Relaxed structures from a DFT study of an adlayer of C6H6 on Si-terminated TiSi(210) (axes b < c < a)

They can include metastable forms and reference structures, such as a clean host or a free molecule. Learned potentials proposed many of the starting structures, and made any amorphous part.

A slab (C48H48Si64Ti64), relaxed in rev-vdW-DF2 with the first 72 atoms held:
224
Lattice="13.9654 0 0 -0.3216 13.9617 0 0 0 27.5" pbc="T T F"
Si 6.966 1.031 6
Si 13.211 1.752 6
Si 3.394 4.522 6
Si 9.639 5.242 6
Si -0.178 8.012 6
Si 6.067 8.733 6
Si 10.216 11.503 6
Si 2.496 12.223 6
Ti 4.547 0.161 6.142
Ti 8.825 2.804 6.142
Ti 0.975 3.652 6.142
Ti 5.253 6.295 6.142
Ti 11.369 7.142 6.142
Ti 1.682 9.785 6.142
Ti 7.797 10.633 6.142
Ti 12.075 13.275 6.142
Ti 1.365 0.478 6.636
Ti 5.644 3.121 6.636
Ti 11.759 3.969 6.636
Ti 2.072 6.612 6.636
Ti 8.187 7.459 6.636
Ti 12.466 10.102 6.636
Ti 4.616 10.95 6.636
Ti 8.894 13.593 6.636
Si 10.945 1.531 6.778
Si 3.225 2.251 6.778
Si 7.373 5.021 6.778
Si 13.618 5.742 6.778
Si 3.802 8.511 6.778
Si 10.047 9.232 6.778
Si 0.23 12.002 6.778
Si 6.475 12.723 6.778
Si 1.505 2.589 8.426
Si 7.75 3.309 8.426
Si 11.899 6.079 8.426
Si 4.179 6.8 8.426
Si 8.327 9.57 8.426
Si 0.607 10.29 8.426
Si 4.755 13.06 8.426
Si 11.001 13.781 8.426
Ti 6.936 0.871 8.568
Ti 13.052 1.719 8.568
Ti 3.365 4.362 8.568
Ti 9.48 5.209 8.568
Ti 13.758 7.852 8.568
Ti 5.908 8.7 8.568
Ti 10.186 11.343 8.568
Ti 2.336 12.19 8.568
Ti 3.755 1.188 9.062
Ti 9.87 2.036 9.062
Ti 0.183 4.679 9.062
Ti 6.298 5.526 9.062
Ti 10.577 8.169 9.062
Ti 2.727 9.017 9.062
Ti 7.005 11.66 9.062
Ti 13.12 12.507 9.062
Si 1.336 0.318 9.204
Si 5.484 3.088 9.204
Si 11.73 3.809 9.204
Si 1.913 6.579 9.204
Si 8.158 7.299 9.204
Si 12.306 10.069 9.204
Si 4.586 10.79 9.204
Si 8.735 13.559 9.204
Si 13.582 0.656 10.852
Si 5.862 1.377 10.852
Si 10.01 4.146 10.852
Si 2.29 4.867 10.852
Si 6.438 7.637 10.852
Si 12.683 8.357 10.852
Si 2.866 11.127 10.852
Si 9.112 11.848 10.852
Ti 1.477 2.42 11.041
Ti 7.583 3.278 11.039
Ti 11.871 5.91 11.041
Ti 4.011 6.769 11.039
Ti 8.299 9.4 11.042
Ti 0.439 10.259 11.04
Ti 4.727 12.891 11.041
Ti 10.833 13.749 11.04
Ti 7.978 0.104 11.493
Ti 12.261 2.744 11.511
Ti 4.407 3.594 11.493
Ti 8.689 6.234 11.51
Ti 0.835 7.085 11.493
Ti 5.118 9.724 11.51
Ti 11.228 10.575 11.494
Ti 1.546 13.215 11.51
Si 3.629 1.116 11.639
Si 9.809 1.907 11.638
Si 0.057 4.607 11.639
Si 6.237 5.397 11.638
Si 10.451 8.097 11.639
Si 2.666 8.888 11.637
Si 6.879 11.588 11.64
Si 13.059 12.378 11.638
Ti 5.74 1.357 13.344
Ti 2.169 4.847 13.345
Ti 12.562 8.338 13.345
Ti 8.99 11.828 13.344
Ti 13.574 0.534 13.355
Ti 10.003 4.024 13.354
Ti 6.431 7.514 13.355
Ti 2.859 11.005 13.355
Si 8.191 2.197 13.505
Si 0.38 3.002 13.54
Si 4.619 5.687 13.506
Si 10.774 6.493 13.54
Si 1.047 9.178 13.506
Si 7.202 9.983 13.54
Si 11.441 12.668 13.506
Si 3.63 13.473 13.54
Ti 10.437 0.823 13.815
Ti 2.524 1.724 13.806
Ti 6.865 4.313 13.815
Ti 12.917 5.215 13.805
Ti 3.294 7.803 13.814
Ti 9.345 8.705 13.804
Ti 13.687 11.294 13.815
Ti 5.774 12.195 13.807
Si 4.391 3.409 14.127
Si 0.819 6.899 14.128
Si 11.211 10.39 14.128
Si 7.64 13.88 14.127
Si 12.075 2.719 14.182
Si 8.503 6.209 14.181
Si 4.931 9.698 14.18
Si 1.359 13.189 14.181
H 7.291 3.069 16.003
H 3.707 6.563 16.004
H 0.127 10.061 15.998
H 10.533 13.543 16
H 3.082 1.702 16.063
H 13.467 5.201 16.067
H 9.89 8.692 16.065
H 6.344 12.162 16.061
H 6.26 0.582 16.684
H 2.693 4.086 16.688
H 13.076 7.585 16.69
H 9.494 11.074 16.695
C 2.422 1.952 16.914
H 4.987 3.242 16.914
C 12.811 5.452 16.921
H 1.405 6.772 16.914
C 9.237 8.939 16.923
H 11.79 10.265 16.909
C 5.679 12.409 16.909
H 8.228 13.729 16.91
C 10.683 0.067 16.975
C 7.119 3.551 16.978
C 3.541 7.042 16.983
C -0.04 10.544 16.975
H 12.784 0.463 17.307
C 2.265 3.286 17.299
H 9.218 3.955 17.31
C 12.653 6.786 17.304
H 5.648 7.406 17.32
C 9.077 10.271 17.309
H 2.066 10.917 17.308
C 5.513 13.741 17.293
H 12.405 3.38 17.383
H 8.841 6.865 17.382
H 5.278 10.335 17.365
H 1.689 13.842 17.37
C 9.391 0.139 17.498
C 5.827 3.616 17.503
C 2.25 7.126 17.506
C 12.635 10.625 17.499
C 11.773 0.526 17.718
C 1.884 0.92 17.682
C 8.207 4.014 17.721
C 12.278 4.42 17.693
C 4.637 7.479 17.73
C 8.712 7.903 17.695
C 1.055 10.988 17.72
C 5.144 11.373 17.675
C 5.141 0.079 18.467
C 1.578 3.589 18.475
C 11.972 7.09 18.483
C 8.399 10.57 18.492
C 9.177 0.677 18.767
H 5.011 1.12 18.771
C 5.612 4.151 18.773
H 1.455 4.63 18.78
C 2.043 7.655 18.781
H 11.847 8.132 18.786
C 12.427 11.158 18.771
H 8.272 11.611 18.798
C 4.456 11.677 18.85
C 1.203 1.227 18.86
C 11.602 4.728 18.874
C 8.04 8.206 18.88
C 11.559 1.051 18.993
C 7.992 4.536 18.997
C 4.43 7.995 19.01
C 0.847 11.508 18.997
H 8.162 0.743 19.167
H 4.597 4.211 19.174
H 1.029 7.729 19.181
H 11.413 11.231 19.172
C 4.299 13.007 19.247
C 1.055 2.558 19.258
C 11.454 6.059 19.27
C 7.889 9.536 19.28
H 0.785 0.42 19.466
C 10.265 1.129 19.515
H 11.188 3.921 19.482
C 6.698 4.607 19.521
H 7.633 7.397 19.489
C 3.137 8.085 19.534
H 4.041 10.867 19.454
C 13.519 11.595 19.521
H 12.406 1.408 19.58
H 8.838 4.896 19.584
H 5.282 8.335 19.601
H 1.698 11.853 19.586
H 0.524 2.798 20.182
H 10.926 6.3 20.196
H 7.364 9.773 20.208
H 3.762 13.244 20.169
H 10.103 1.547 20.512
H 6.535 5.023 20.518
H 2.981 8.495 20.534
H 13.362 12.009 20.521

A slab (C48H48Si64Ti64), relaxed in rev-vdW-DF2 with the first 72 atoms held:
224
Lattice="13.9654 0 0 -0.3216 13.9617 0 0 0 27.5" pbc="T T F"
Si 6.966 1.031 6
Si 13.211 1.752 6
Si 3.394 4.522 6
Si 9.639 5.242 6
Si -0.178 8.012 6
Si 6.067 8.733 6
Si 10.216 11.503 6
Si 2.496 12.223 6
Ti 4.547 0.161 6.142
Ti 8.825 2.804 6.142
Ti 0.975 3.652 6.142
Ti 5.253 6.295 6.142
Ti 11.369 7.142 6.142
Ti 1.682 9.785 6.142
Ti 7.797 10.633 6.142
Ti 12.075 13.275 6.142
Ti 1.365 0.478 6.636
Ti 5.644 3.121 6.636
Ti 11.759 3.969 6.636
Ti 2.072 6.612 6.636
Ti 8.187 7.459 6.636
Ti 12.466 10.102 6.636
Ti 4.616 10.95 6.636
Ti 8.894 13.593 6.636
Si 10.945 1.531 6.778
Si 3.225 2.251 6.778
Si 7.373 5.021 6.778
Si 13.618 5.742 6.778
Si 3.802 8.511 6.778
Si 10.047 9.232 6.778
Si 0.23 12.002 6.778
Si 6.475 12.723 6.778
Si 1.505 2.589 8.426
Si 7.75 3.309 8.426
Si 11.899 6.079 8.426
Si 4.179 6.8 8.426
Si 8.327 9.57 8.426
Si 0.607 10.29 8.426
Si 4.755 13.06 8.426
Si 11.001 13.781 8.426
Ti 6.936 0.871 8.568
Ti 13.052 1.719 8.568
Ti 3.365 4.362 8.568
Ti 9.48 5.209 8.568
Ti 13.758 7.852 8.568
Ti 5.908 8.7 8.568
Ti 10.186 11.343 8.568
Ti 2.336 12.19 8.568
Ti 3.755 1.188 9.062
Ti 9.87 2.036 9.062
Ti 0.183 4.679 9.062
Ti 6.298 5.526 9.062
Ti 10.577 8.169 9.062
Ti 2.727 9.017 9.062
Ti 7.005 11.66 9.062
Ti 13.12 12.507 9.062
Si 1.336 0.318 9.204
Si 5.484 3.088 9.204
Si 11.73 3.809 9.204
Si 1.913 6.579 9.204
Si 8.158 7.299 9.204
Si 12.306 10.069 9.204
Si 4.586 10.79 9.204
Si 8.735 13.559 9.204
Si 13.582 0.656 10.852
Si 5.862 1.377 10.852
Si 10.01 4.146 10.852
Si 2.29 4.867 10.852
Si 6.438 7.637 10.852
Si 12.683 8.357 10.852
Si 2.866 11.127 10.852
Si 9.112 11.848 10.852
Ti 1.474 2.423 11.039
Ti 7.585 3.275 11.039
Ti 11.868 5.914 11.039
Ti 4.014 6.766 11.039
Ti 8.296 9.404 11.039
Ti 0.442 10.256 11.039
Ti 4.725 12.895 11.039
Ti 10.835 13.747 11.039
Ti 7.983 0.106 11.504
Ti 12.262 2.748 11.505
Ti 4.411 3.596 11.504
Ti 8.691 6.238 11.505
Ti 0.839 7.087 11.505
Ti 5.119 9.729 11.505
Ti 11.233 10.577 11.505
Ti 1.547 13.219 11.505
Si 3.622 1.132 11.64
Si 9.816 1.902 11.642
Si 0.05 4.622 11.64
Si 6.245 5.393 11.641
Si 10.444 8.113 11.641
Si 2.673 8.883 11.641
Si 6.872 11.603 11.64
Si 13.066 12.374 11.641
Ti 13.571 0.533 13.344
Ti 5.738 1.364 13.344
Ti 9.999 4.024 13.344
Ti 2.166 4.854 13.344
Ti 6.427 7.514 13.344
Ti 12.56 8.345 13.344
Ti 2.856 11.004 13.344
Ti 8.988 11.835 13.344
Si 8.194 2.188 13.489
Si 0.372 3.007 13.488
Si 4.622 5.678 13.489
Si 10.766 6.498 13.489
Si 1.051 9.169 13.489
Si 7.195 9.988 13.489
Si 11.444 12.659 13.489
Si 3.622 13.479 13.488
Ti 10.444 0.817 13.837
Ti 2.521 1.735 13.833
Ti 6.872 4.307 13.837
Ti 12.915 5.226 13.833
Ti 3.301 7.798 13.835
Ti 9.344 8.716 13.836
Ti 13.695 11.288 13.835
Ti 5.771 12.206 13.834
Si 12.076 2.726 14.169
Si 4.39 3.41 14.166
Si 8.504 6.215 14.167
Si 0.821 6.901 14.168
Si 4.932 9.706 14.168
Si 11.214 10.391 14.168
Si 1.36 13.197 14.168
Si 7.641 13.881 14.166
H 10.401 13.457 15.847
H 1.181 2.006 15.858
H 7.156 2.985 15.851
H 11.58 5.512 15.864
H 3.608 6.478 15.859
H 8.017 8.976 15.853
H 0.028 9.967 15.858
H 4.44 12.474 15.856
H 13.046 0.054 16.55
H 5.243 0.859 16.542
H 9.476 3.562 16.55
H 1.683 4.349 16.54
H 5.937 7.05 16.536
H 12.126 7.844 16.549
H 2.356 10.527 16.544
H 8.506 11.322 16.534
C 10.894 0.122 16.741
C 7.323 3.614 16.744
C 8.639 9.174 16.744
C 1.795 2.2 16.756
C 12.199 5.693 16.761
C 3.785 7.105 16.751
C 0.205 10.591 16.752
C 5.056 12.672 16.751
C 8.872 10.492 17.147
C 5.607 0.029 17.155
H 2.018 0.102 17.218
H 8.786 0.301 17.181
C 12.201 0.393 17.156
C 2.037 3.517 17.157
H 12.386 3.591 17.219
H 5.215 3.777 17.187
C 8.629 3.896 17.157
C 12.467 7.005 17.164
H 8.883 7.077 17.201
H 1.683 7.273 17.214
C 5.096 7.386 17.15
H 5.303 10.576 17.207
H 12.066 10.77 17.206
C 1.515 10.865 17.156
C 9.803 0.525 17.514
C 2.218 1.127 17.542
C 6.231 4.01 17.518
C 12.605 4.611 17.543
C 2.702 7.504 17.535
C 9.077 8.103 17.525
C 13.085 10.995 17.531
C 5.494 11.602 17.533
C 5.321 8.073 18.343
C 9.551 10.739 18.34
C 6.28 0.277 18.351
C 12.417 1.075 18.353
C 2.708 3.761 18.355
C 8.842 4.583 18.351
C 13.148 7.234 18.359
C 1.739 11.549 18.351
C 10.023 1.208 18.712
H 6.459 1.307 18.67
H 13.439 1.287 18.679
C 2.889 1.374 18.741
C 6.447 4.697 18.715
H 2.896 4.79 18.671
H 9.862 4.803 18.676
C 13.286 4.843 18.74
C 2.93 8.191 18.729
H 6.345 8.292 18.657
H 13.355 8.259 18.676
C 9.756 8.353 18.719
C 13.312 11.679 18.728
H 2.763 11.763 18.669
H 9.733 11.769 18.656
C 6.167 11.852 18.73
C 11.327 1.483 19.128
C 3.134 2.688 19.144
C 7.749 4.983 19.128
C 13.557 6.152 19.145
C 4.237 8.475 19.13
C 9.993 9.668 19.124
C 0.654 11.956 19.134
C 6.399 13.168 19.137
H 9.174 1.537 19.315
H 5.596 5.02 19.319
H 10.112 7.52 19.329
H 2.087 8.515 19.342
H 6.522 11.019 19.341
H 12.468 12.007 19.337
H 3.233 0.539 19.355
H 13.617 4.001 19.352
H 11.496 2.024 20.062
H 3.667 2.879 20.079
H 7.916 5.529 20.06
H 0.132 6.331 20.077
H 4.414 9.02 20.06
H 10.531 9.862 20.054
H 0.829 12.498 20.066
H 6.933 13.362 20.07

A slab (C48H48Si64Ti64), relaxed in rev-vdW-DF2 with the first 72 atoms held:
224
Lattice="13.9654 0 0 -0.3216 13.9617 0 0 0 27.5" pbc="T T F"
Si 6.966 1.031 6
Si 13.211 1.752 6
Si 3.394 4.522 6
Si 9.639 5.242 6
Si -0.178 8.012 6
Si 6.067 8.733 6
Si 10.216 11.503 6
Si 2.496 12.223 6
Ti 4.547 0.161 6.142
Ti 8.825 2.804 6.142
Ti 0.975 3.652 6.142
Ti 5.253 6.295 6.142
Ti 11.369 7.142 6.142
Ti 1.682 9.785 6.142
Ti 7.797 10.633 6.142
Ti 12.075 13.275 6.142
Ti 1.365 0.478 6.636
Ti 5.644 3.121 6.636
Ti 11.759 3.969 6.636
Ti 2.072 6.612 6.636
Ti 8.187 7.459 6.636
Ti 12.466 10.102 6.636
Ti 4.616 10.95 6.636
Ti 8.894 13.593 6.636
Si 10.945 1.531 6.778
Si 3.225 2.251 6.778
Si 7.373 5.021 6.778
Si 13.618 5.742 6.778
Si 3.802 8.511 6.778
Si 10.047 9.232 6.778
Si 0.23 12.002 6.778
Si 6.475 12.723 6.778
Si 1.505 2.589 8.426
Si 7.75 3.309 8.426
Si 11.899 6.079 8.426
Si 4.179 6.8 8.426
Si 8.327 9.57 8.426
Si 0.607 10.29 8.426
Si 4.755 13.06 8.426
Si 11.001 13.781 8.426
Ti 6.936 0.871 8.568
Ti 13.052 1.719 8.568
Ti 3.365 4.362 8.568
Ti 9.48 5.209 8.568
Ti 13.758 7.852 8.568
Ti 5.908 8.7 8.568
Ti 10.186 11.343 8.568
Ti 2.336 12.19 8.568
Ti 3.755 1.188 9.062
Ti 9.87 2.036 9.062
Ti 0.183 4.679 9.062
Ti 6.298 5.526 9.062
Ti 10.577 8.169 9.062
Ti 2.727 9.017 9.062
Ti 7.005 11.66 9.062
Ti 13.12 12.507 9.062
Si 1.336 0.318 9.204
Si 5.484 3.088 9.204
Si 11.73 3.809 9.204
Si 1.913 6.579 9.204
Si 8.158 7.299 9.204
Si 12.306 10.069 9.204
Si 4.586 10.79 9.204
Si 8.735 13.559 9.204
Si 13.582 0.656 10.852
Si 5.862 1.377 10.852
Si 10.01 4.146 10.852
Si 2.29 4.867 10.852
Si 6.438 7.637 10.852
Si 12.683 8.357 10.852
Si 2.866 11.127 10.852
Si 9.112 11.848 10.852
Ti 1.473 2.422 11.042
Ti 7.582 3.278 11.042
Ti 11.87 5.91 11.041
Ti 4.01 6.771 11.039
Ti 8.303 9.397 11.039
Ti 0.438 10.261 11.036
Ti 4.728 12.891 11.041
Ti 10.832 13.749 11.041
Ti 7.978 0.103 11.502
Ti 12.261 2.744 11.507
Ti 4.405 3.597 11.494
Ti 8.69 6.234 11.51
Ti 0.835 7.087 11.489
Ti 5.117 9.724 11.511
Ti 11.229 10.574 11.495
Ti 1.545 13.215 11.508
Si 3.625 1.12 11.639
Si 9.804 1.908 11.641
Si 6.234 5.4 11.633
Si 10.452 8.096 11.643
Si 2.666 8.889 11.633
Si 6.883 11.584 11.624
Si 13.058 12.377 11.64
Si 0.053 4.612 11.653
Ti 5.738 1.361 13.345
Ti 2.172 4.847 13.343
Ti 12.565 8.336 13.343
Ti 8.985 11.832 13.345
Ti 13.573 0.531 13.354
Ti 9.998 4.021 13.357
Ti 6.431 7.516 13.354
Ti 2.861 11.008 13.352
Si 8.185 2.198 13.532
Si 0.382 2.997 13.538
Si 4.616 5.696 13.513
Si 10.78 6.486 13.537
Si 1.049 9.182 13.492
Si 7.205 9.983 13.53
Si 11.439 12.667 13.511
Si 3.63 13.475 13.532
Ti 10.43 0.818 13.813
Ti 2.526 1.721 13.816
Ti 6.865 4.322 13.8
Ti 3.297 7.817 13.811
Ti 9.345 8.702 13.815
Ti 13.685 11.291 13.822
Ti 5.778 12.195 13.762
Ti 12.928 5.212 13.856
Si 4.388 3.413 14.126
Si 0.834 6.907 14.113
Si 11.21 10.387 14.129
Si 12.071 2.706 14.164
Si 8.506 6.207 14.176
Si 4.938 9.719 14.189
Si 1.359 13.186 14.175
Si 7.625 13.876 14.155
H -0.035 9.974 15.876
H 3.191 1.617 16.037
H 6.879 3.408 15.967
H 13.825 5.026 16.042
H 3.867 6.934 15.962
H 10.367 13.589 15.953
H 9.866 8.644 16.101
H 5.129 12.698 16.203
H 5.877 1.146 16.647
H 13.267 7.398 16.6
H 9.479 11.059 16.606
H 2.663 3.95 16.711
C 13.005 5.255 16.748
H 4.847 4.607 16.769
C 2.524 1.807 16.897
H 1.668 6.227 16.889
C 3.515 7.336 16.93
C 9.123 8.942 16.864
C -0.046 10.447 16.873
C 10.617 0.056 16.968
C 6.867 3.883 16.964
H 11.768 10.398 17.019
H 2.109 10.582 16.987
H 8.139 13.895 17.019
H 12.595 3.17 17.149
C 12.73 6.583 17.092
H 12.761 0.262 17.185
H 5.297 8.519 17.232
C 8.961 10.292 17.187
C 5.081 13.084 17.229
C 2.293 3.118 17.314
H 8.588 6.898 17.334
H 1.929 13.666 17.321
H 8.881 3.246 17.414
C 12.357 4.204 17.404
C 5.708 4.5 17.431
C 5.627 0.476 17.474
C 2.308 6.892 17.471
C 12.703 10.639 17.53
C 1.161 10.746 17.508
C 9.367 0.181 17.578
C 8.464 7.951 17.598
C 11.785 0.369 17.667
C 2.061 0.727 17.651
C 4.348 8.185 17.66
C 7.979 3.731 17.793
C 11.786 6.862 18.081
H 4.586 11.158 18.06
H 11.568 7.897 18.35
C 8.144 10.655 18.259
C 4.76 12.216 18.271
C 11.42 4.487 18.395
C 1.607 3.355 18.507
H 8.012 11.709 18.511
C 5.647 4.962 18.747
C 11.128 5.813 18.726
C 1.922 7.305 18.746
C 7.662 8.318 18.678
C 1.38 0.968 18.844
C 5.518 0.972 18.775
H 1.43 4.379 18.84
C 12.687 11.132 18.835
C 1.143 11.237 18.814
C 9.28 0.616 18.901
H 10.921 3.663 18.909
C 3.968 8.581 18.943
C 11.694 0.803 18.99
H 5.673 2.036 18.966
C 7.507 9.666 19.009
C 7.91 4.179 19.113
H 4.739 5.446 19.112
H 0.964 6.978 19.158
C 1.16 2.28 19.274
H 7.15 7.545 19.255
H 11.735 11.29 19.347
H 2.082 11.478 19.316
H 1.027 0.125 19.44
H 8.301 0.715 19.375
H 12.602 1.048 19.542
H 10.381 6.034 19.491
C 2.756 8.146 19.484
H 4.622 9.232 19.526
C -0.073 11.426 19.476
C 10.445 0.923 19.607
C 6.747 4.789 19.591
C 4.66 12.711 19.573
C 5.193 0.108 19.823
H 8.763 4.039 19.781
H 6.883 9.953 19.86
H 0.634 2.467 20.213
H 4.41 12.038 20.397
H 2.456 8.471 20.483
H -0.081 11.807 20.5
H 10.382 1.258 20.645
H 6.698 5.13 20.628
H 5.096 0.499 20.838
